Relaxed surfaces of NaBiSiO5 (C2/c)

Miller indices refer to the conventional cell with roughly a = 6.8 Å, b = 9.1 Å, c = 7.5 Å, beta = 114.5°. A slab's termination, or an adsorbate's site, needn't be the most stable one. Unless it was free, the lattice is the bulk crystal's, which may come from another functional.

A (001) slab (8 Bi, 8 Na, 40 O and 8 Si atoms), relaxed in r2SCAN with the first 22 atoms held:
64
Lattice="6.8542 0 0 0 8.8804 0 0 0 28.2286" pbc="T T F"
O 4.928 3.81 11.841
O 1.5 8.251 11.841
Bi 3.427 0 12.438
Bi 0 4.44 12.438
O 5.354 0.63 13.035
O 1.927 5.07 13.035
O 0.33 2.572 13.365
O 3.757 7.012 13.365
O 2.633 0.845 14.114
Si 6.06 1.637 14.114
Na 2.633 3.054 14.114
O 6.06 5.285 14.114
Si 2.633 6.078 14.114
Na 6.06 7.495 14.114
O 4.936 2.572 14.864
O 1.509 7.012 14.864
O 6.767 0.63 15.193
O 3.339 5.07 15.193
Bi 1.839 0 15.79
Bi 5.266 4.44 15.79
O 0.338 3.81 16.387
O 3.766 8.251 16.387
O 3.061 4.887 7.438
O 2.346 1.14 8.012
O 5.852 4.251 8.006
Na 2.537 7.107 7.98
Si 4.385 4.854 8.412
O 1.338 1.719 8.494
Bi 1.102 4.289 8.799
O 4.596 6.394 8.871
Bi 5.062 8.718 9.061
O 3.721 3.841 9.624
O 0.095 8.294 9.734
O 1.625 6.207 9.852
O 5.359 1.74 10.086
Si 4.307 2.765 10.748
O 0.767 3.611 10.747
O 4.05 8.041 10.727
Si 0.743 7.227 10.786
Na 0.611 1.395 11.109
Na 3.881 5.824 11.171
O 3.096 1.91 11.474
O 6.483 6.363 11.622
O 2.21 1.923 16.606
O 5.597 6.351 16.754
Na 4.812 1.384 17.058
Na 1.228 5.835 17.119
Si 1.096 2.786 17.442
O 4.643 3.6 17.501
Si 4.386 7.205 17.48
O 1.072 8.052 17.482
O 3.334 6.18 18.142
O 0.214 1.767 18.377
O 1.744 3.854 18.495
O 4.973 8.282 18.605
Bi 3.631 4.278 19.168
O 4.097 1.954 19.358
Bi 0.737 8.729 19.429
O 0.501 6.159 19.734
Si 4.308 0.414 19.817
Na 6.157 2.667 20.249
O 6.347 5.58 20.217
O 2.841 8.691 20.222
O 5.632 0.446 20.79

A (001) slab (8 Bi, 8 Na, 40 O and 8 Si atoms), relaxed in r2SCAN with the first 26 atoms held:
64
Lattice="5.609 0 0 2.842 10.8519 0 0 0 27.6317" pbc="T T F"
O 3.223 2.06 11.359
O 4.644 7.486 11.359
O 4.225 4.85 11.689
O 5.646 10.276 11.689
Si 2.857 0.885 12.438
Na 5.25 2.733 12.438
O 1.391 4.082 12.438
Si 4.278 6.311 12.438
Na 6.671 8.158 12.438
O 2.812 9.508 12.438
O 1.431 1.204 13.187
O 2.852 6.63 13.187
O 4.086 0.942 13.517
O 5.507 6.368 13.517
Bi 1.574 5.227 14.114
Bi 2.995 10.653 14.114
O 3.25 4.087 14.711
O 4.671 9.513 14.711
O 5.906 3.825 15.041
O 7.327 9.251 15.041
O 0.337 0.946 15.79
Na 2.086 2.296 15.79
Si 4.479 4.143 15.79
O 1.758 6.372 15.79
Na 3.507 7.722 15.79
Si 5.9 9.569 15.79
Bi 3.568 2.703 7.412
Bi 4.988 8.137 7.414
O 5.233 1.559 7.881
O 6.659 6.999 7.875
O 2.266 1.33 8.275
O 3.69 6.761 8.275
Si 0.825 1.647 9.017
O 3.703 3.927 8.999
Si 2.247 7.078 9.015
O 5.127 9.353 9.007
O 0.87 3.156 9.641
Na 5.301 5.421 9.628
O 2.295 8.587 9.643
Na 6.723 10.851 9.63
O 0.463 0.53 10.128
O 1.881 5.96 10.122
Bi 2.529 3.979 10.762
Bi 3.951 9.404 10.764
O 3.133 0.176 16.515
O 4.505 5.632 16.465
O 4.13 2.929 16.839
O 5.524 8.336 16.807
Bi 4.83 1.009 17.529
Bi 6.193 6.416 17.461
O 1.357 4.446 17.677
O 3.02 9.962 17.914
O 2.03 7.455 18.586
O 0.669 2.077 18.765
Si 1.027 3.653 19.059
Si 2.402 8.986 19.082
O 6.521 9.831 19.346
O 5.265 5.854 19.439
O 3.946 0.37 19.475
O 5.148 4.474 19.53
Na 4.488 10.82 19.868
O 2.037 3.944 20.229
Na 3.05 6.071 20.277
O 3.333 8.844 20.332

A (20-1) slab (12 Bi, 12 Na, 60 O and 12 Si atoms), relaxed in r2SCAN with the first 38 atoms held:
96
Lattice="8.8804 0 0 0 13.418 0 0 0 25.0941" pbc="T T F"
O 0.845 1.517 10.835
Na 3.054 1.517 10.835
Si 6.078 1.517 10.835
Si 1.637 8.226 10.835
O 5.285 8.226 10.835
Na 7.495 8.226 10.835
O 1.868 4.101 11.396
O 6.308 10.81 11.396
O 5.07 0.412 11.5
O 0.63 7.121 11.5
Bi 0 3.162 11.691
Bi 4.44 9.871 11.691
O 3.81 5.912 11.881
O 8.251 12.621 11.881
O 7.012 2.224 11.986
O 2.572 8.933 11.986
Si 2.803 4.808 12.547
Na 5.826 4.808 12.547
O 8.035 4.808 12.547
Na 1.386 11.517 12.547
O 3.595 11.517 12.547
Si 7.243 11.517 12.547
O 2.572 0.682 13.108
O 7.012 7.391 13.108
O 3.81 3.703 13.213
O 8.251 10.412 13.213
Bi 0 6.453 13.403
Bi 4.44 13.162 13.403
O 0.63 2.494 13.594
O 5.07 9.203 13.594
O 1.868 5.514 13.698
O 6.308 12.223 13.698
Si 1.637 1.389 14.259
O 5.285 1.389 14.259
Na 7.495 1.389 14.259
O 0.845 8.098 14.259
Na 3.054 8.098 14.259
Si 6.078 8.098 14.259
O 7.324 7.661 6.34
Si 6.905 7.54 7.834
O 6.54 4.036 8.032
O 2.056 11.062 8.022
Na 8.235 2.362 8.127
O 5.336 7.023 8.101
Bi 0.237 9.863 8.069
O 1.153 0.552 8.156
Bi 4.597 3.295 8.204
O 2.403 0.927 8.573
O 7.851 6.337 8.646
O 3.434 13.241 8.626
O 7.171 8.894 8.711
O 8.114 11.653 8.774
O 3.529 4.876 8.947
Na 6.05 10.804 9.001
Si 7.2 4.969 9.222
Si 2.782 11.764 9.236
Na 1.292 5.523 9.456
O 7.063 0.943 9.634
O 2.524 7.456 9.688
O 8.43 4.016 9.756
O 3.985 10.845 9.819
Bi 4.416 6.55 9.907
Bi 8.843 13.169 9.969
O 5.027 2.547 10.108
O 0.721 9.324 10.082
O 6.118 5.325 10.371
O 1.81 12.3 10.438
O 6.25 4.024 14.656
O 1.678 10.999 14.723
O 0.586 0.359 14.986
O 5.161 7 15.012
Bi 4.403 3.155 15.125
Bi 8.856 9.774 15.187
O 8.425 5.479 15.275
O 3.989 12.308 15.338
O 6.964 8.868 15.406
O 2.622 1.963 15.46
Na 5.732 10.801 15.639
Si 7.223 4.56 15.858
Si 2.759 11.355 15.872
Na 1.61 5.52 16.093
O 7.969 11.448 16.148
O 3.674 4.671 16.32
O 2.731 7.43 16.383
O 3.411 9.987 16.448
O 6.843 1.979 16.522
O 7.874 3.083 16.468
O 5.593 2.354 16.938
Bi 0.157 13.029 16.89
Na 3.795 0.544 16.967
Bi 4.677 6.461 17.025
O 0.896 9.301 16.993
O 6.496 5.262 17.072
O 2.1 12.288 17.062
Si 2.465 8.784 17.26
O 2.884 8.663 18.754

A (11-1) slab (6 Bi, 6 Na, 30 O and 6 Si atoms), relaxed in r2SCAN with the first 19 atoms held:
48
Lattice="5.609 0 0 2.2472 7.3092 0 0 0 29.2831" pbc="T T F"
O 1.91 -0.001 11.616
Na 2.606 3.786 11.919
Bi 5.312 5.816 12.387
Na 5.77 0.537 12.854
O 6.466 4.323 13.158
O 3.631 5.316 13.564
O 5.99 7.124 13.901
O 1.95 1.833 13.958
O 4.606 2.24 14.067
Si 3.377 1.273 14.549
Bi 6.282 3.242 14.875
Si 3.578 5.211 15.202
O 2.349 4.244 15.684
O 5.005 4.651 15.793
O 3.212 6.669 15.85
O 3.324 1.168 16.187
O 6.098 2.161 16.593
Na 6.794 5.947 16.896
Bi 1.643 0.668 17.364
Bi 6.634 3.607 7.447
O 2.194 2.065 7.985
O 4.955 3.257 8.594
Na 3.988 5.349 8.769
O 1.787 4.908 8.873
O 5.623 6.868 8.908
O 2.696 7.285 9.036
Si 7.048 6.389 9.539
Bi 2.121 1.055 9.829
Si 4.993 3.029 10.238
O 3.808 2.021 10.686
O 0.847 2.522 10.719
O 4.592 4.492 10.847
O 6.993 6.267 11.159
Na 4.572 2.426 18.245
O 5.108 6.603 18.191
O 5.561 0.08 18.466
O 3.232 4.513 18.587
O 2.305 2.057 18.902
O 6.156 4.082 19.007
Si 2.067 3.623 19.271
Bi 4.73 5.449 19.861
Si 5.401 0.117 20.131
O 5.096 1.597 20.598
O 6.393 6.479 20.674
O 3.489 6.918 20.747
O 2.423 3.835 20.941
Na 2.886 1.328 21.235
O 3.801 3.931 21.221

A (100) slab (8 Bi, 8 Na, 40 O and 8 Si atoms), relaxed in r2SCAN:
64
Lattice="7.4187 0 0 0 8.8804 0 0 0 26.3122" pbc="T T F"
O 4.746 0.885 7.37
O 1.037 7.995 7.37
Na 2.404 1.074 7.623
Na 6.114 7.806 7.623
O 6.819 2.519 7.747
O 3.11 6.362 7.747
O 2.092 3.587 8.11
O 5.802 5.294 8.11
Si 5.547 1.682 8.462
Si 1.838 7.198 8.462
Bi 0.143 4.232 8.64
Bi 3.853 4.649 8.64
O 4.652 2.827 9.283
O 0.943 6.053 9.283
O 6.256 0.663 9.544
O 2.547 8.217 9.544
O 7.186 3.84 10.609
O 3.476 5.041 10.609
O 1.559 1.927 10.901
O 5.269 6.953 10.901
Bi 2.261 0.044 11.48
O 4.129 0.854 11.524
O 0.42 8.027 11.524
Bi 5.971 8.837 11.48
Si 0.413 2.771 11.698
Na 4.372 3.058 11.705
Na 0.663 5.822 11.705
Si 4.123 6.109 11.698
O 6.631 1.831 12.284
O 2.921 7.049 12.284
O 1.053 3.761 12.82
O 4.763 5.12 12.82
O 1.964 0.68 13.492
O 5.673 8.201 13.492
O 3.805 2.609 14.028
O 0.095 6.272 14.028
Na 6.064 1.382 14.607
Si 2.603 1.669 14.614
Si 6.313 7.212 14.614
Na 2.354 7.499 14.607
O 6.306 3.587 14.788
Bi 0.755 4.396 14.832
Bi 4.465 4.484 14.832
O 2.597 5.294 14.788
O 1.457 2.513 15.411
O 5.167 6.368 15.411
O 3.25 0.601 15.703
O 6.959 8.28 15.703
O 4.179 3.777 16.768
O 0.47 5.103 16.768
O 5.783 1.613 17.029
O 2.074 7.268 17.029
Bi 2.874 0.208 17.672
Bi 6.583 8.672 17.672
Si 4.888 2.758 17.85
Si 1.179 6.122 17.85
O 0.925 0.853 18.202
O 4.634 8.027 18.202
O 3.616 1.921 18.565
O 7.326 6.959 18.565
Na 0.612 3.366 18.689
Na 4.322 5.515 18.689
O 5.689 3.555 18.942
O 1.98 5.325 18.942
